Relaxed structures: Fm-3m VN(100) on Fm-3m TaN(100)

5 cells of VN(100) on 4 of TaN(100), with [031] along [011]; the film is strained by −4.2% and −4.2% in the plane and +2.8% along its normal. The learned potential PET-MAD placed the film on the substrate, for up to three pairs of terminations. DFT then relaxed up to 6 Å on each side of the interface, with the rest of the substrate held and the rest of the film rigid, and the same atoms of each slab alone.

The strained slab of Fm-3m VN(100) alone (30 N and 30 V atoms), relaxed in r2SCAN+rVV10:
60
Lattice="6.2063 0 0 0 6.2063 0 0 0 24" pbc="T T F"
N 3.274 1.152 6.461
N 5.756 2.391 6.462
N 2.03 3.633 6.461
N 4.514 4.874 6.453
N 0.793 6.116 6.459
V 5.138 0.526 6.78
V 1.413 1.771 6.782
V 3.894 3.015 6.781
V 0.169 4.255 6.78
V 2.656 5.496 6.78
V 3.268 1.152 8.596
V 5.75 2.393 8.596
V 2.027 3.631 8.596
V 4.512 4.872 8.593
V 0.784 6.114 8.594
N 5.13 0.53 8.767
N 1.407 1.77 8.768
N 3.89 3.013 8.769
N 0.168 4.253 8.768
N 2.649 5.495 8.764
N 3.275 1.152 10.799
N 5.756 2.393 10.799
N 2.031 3.634 10.799
N 4.515 4.876 10.796
N 0.792 6.117 10.799
V 5.137 0.53 11.101
V 1.413 1.773 11.102
V 3.895 3.016 11.101
V 0.17 4.255 11.102
V 2.656 5.496 11.101
N 5.135 0.532 13.038
V 3.273 1.153 13.038
N 1.411 1.773 13.038
V 5.756 2.394 13.038
N 3.894 3.015 13.038
V 2.032 3.635 13.038
N 0.17 4.256 13.038
V 4.515 4.877 13.038
N 2.653 5.497 13.038
V 0.791 6.118 13.038
N 3.274 1.147 15.105
N 5.756 2.389 15.105
N 2.033 3.63 15.105
N 4.515 4.871 15.105
N 0.791 6.112 15.105
V 5.135 0.526 15.316
V 1.411 1.768 15.316
V 3.893 3.009 15.316
V 0.169 4.25 15.316
V 2.652 5.492 15.316
V 3.277 1.153 17.114
V 5.759 2.395 17.114
V 2.035 3.636 17.114
V 4.518 4.877 17.114
V 0.794 6.119 17.114
N 5.14 0.533 17.405
N 1.417 1.774 17.405
N 3.899 3.016 17.405
N 0.175 4.257 17.405
N 2.658 5.498 17.405
